Relaxed structures: GaAs/Al0.5625Ga0.4375As on In0.125Al0.875As(001)

Each layer is strained to the substrate's lattice, and an alloy is one quasirandom cell.

Bulk Al0.5625Ga0.4375As, strained in its (001) plane (9 Al, 16 As and 7 Ga atoms), relaxed in r2SCAN+rVV10:
32
Lattice="8.0865 0 0 0 8.0865 0 0 0 11.2082" pbc="T T T"
Al 4.044 -0.001 0.705
Al 0 4.044 0.698
Ga 4.044 4.045 0.703
Al 0 8.086 0.702
As 2.021 0 2.101
As 6.065 0 2.101
As 2.02 4.043 2.099
As 6.067 4.043 2.099
Al 2.023 2.024 3.503
Ga 6.063 2.024 3.504
Ga 2.023 6.062 3.502
Ga 6.063 6.062 3.503
As 0.001 2.021 4.903
As 4.043 2.02 4.905
As 0 6.066 4.904
As 4.043 6.067 4.905
Al 4.044 0 6.306
Al 8.085 0 6.306
Ga 4.044 4.044 6.301
Ga 8.085 4.045 6.302
As 2.023 0 7.705
As 6.064 0 7.705
As 2.022 4.043 7.706
As 6.065 4.042 7.706
Al 2.021 2.022 9.106
Al 6.066 2.021 9.109
Al 2.021 6.065 9.103
Ga 6.064 6.063 9.106
As 0.001 2.022 10.509
As 4.043 2.021 10.507
As 0.001 6.065 10.509
As 4.042 6.066 10.508

A superlattice of the two layers (13 Al, 48 As and 35 Ga atoms), relaxed in r2SCAN:
96
Lattice="8.0865 0 0 0 8.0865 0 0 0 33.5786" pbc="T T T"
Ga 4.045 0.001 0.692
Ga 8.085 0.001 0.691
Ga 4.045 4.043 0.693
Ga 8.085 4.043 0.693
As 2.022 0 2.09
As 2.022 4.043 2.091
As 6.065 4.044 2.092
As 6.065 8.085 2.092
Ga 2.022 2.022 3.49
Ga 6.065 2.022 3.49
Ga 2.022 6.065 3.49
Ga 6.065 6.065 3.491
As 0 2.022 4.889
As 4.043 2.022 4.889
As 0 6.065 4.889
As 4.043 6.065 4.889
Ga 0 0 6.288
Ga 4.043 0 6.288
Ga 0 4.043 6.288
Ga 4.043 4.043 6.288
As 2.022 0 7.686
As 6.065 0 7.686
As 2.022 4.043 7.686
As 6.065 4.043 7.686
Ga 2.021 2.022 9.084
Ga 6.065 2.022 9.084
Ga 2.021 6.065 9.084
Ga 6.065 6.065 9.084
As 0 2.021 10.482
As 4.043 2.022 10.482
As 0 6.065 10.482
As 4.043 6.065 10.482
Ga 0 0 11.881
Ga 4.043 0 11.88
Ga 0 4.043 11.88
Ga 4.043 4.043 11.88
As 2.023 0 13.278
As 6.063 0 13.278
As 2.022 4.043 13.277
As 6.065 4.043 13.276
Ga 2.022 2.023 14.676
Ga 6.064 2.023 14.676
Ga 2.022 6.064 14.676
Ga 6.064 6.064 14.675
As 0 2.021 16.079
As 4.043 2.019 16.078
As 4.044 6.067 16.077
As 8.085 6.066 16.077
Al 0.001 4.045 17.467
Ga 4.043 4.045 17.474
Al 0.001 8.085 17.473
Al 4.043 8.085 17.478
As 2.021 0.002 18.871
As 6.066 0 18.869
As 2.019 4.042 18.869
As 6.068 4.043 18.868
Al 2.023 2.025 20.271
Ga 6.064 2.024 20.274
Ga 2.023 6.061 20.271
Ga 6.063 6.061 20.272
As 0.002 2.021 21.671
As 4.042 2.02 21.672
As 0 6.066 21.673
As 4.043 6.067 21.673
Al 4.045 0 23.073
Al 8.085 0.001 23.073
Ga 4.044 4.044 23.069
Ga 8.085 4.045 23.069
As 2.023 0.001 24.469
As 6.064 0.001 24.47
As 2.022 4.043 24.473
As 6.065 4.041 24.473
Al 2.021 2.022 25.87
Al 6.065 2.02 25.874
Al 2.021 6.065 25.866
Ga 6.064 6.062 25.871
As 0.001 2.022 27.271
As 4.043 2.02 27.27
As 0.002 6.065 27.272
As 4.041 6.067 27.271
Al 0 -0.001 28.671
Al 4.044 0 28.675
Al 0 4.045 28.667
Ga 4.045 4.045 28.673
As 2.021 0.001 30.068
As 6.066 0 30.068
As 2.019 4.042 30.071
As 6.068 4.043 30.071
Al 2.024 2.021 31.47
Ga 6.064 2.022 31.475
Ga 2.023 6.064 31.472
Ga 6.063 6.065 31.472
As 0.002 2.023 32.869
As 4.042 2.022 32.87
As 0 6.064 32.871
As 4.043 6.065 32.872
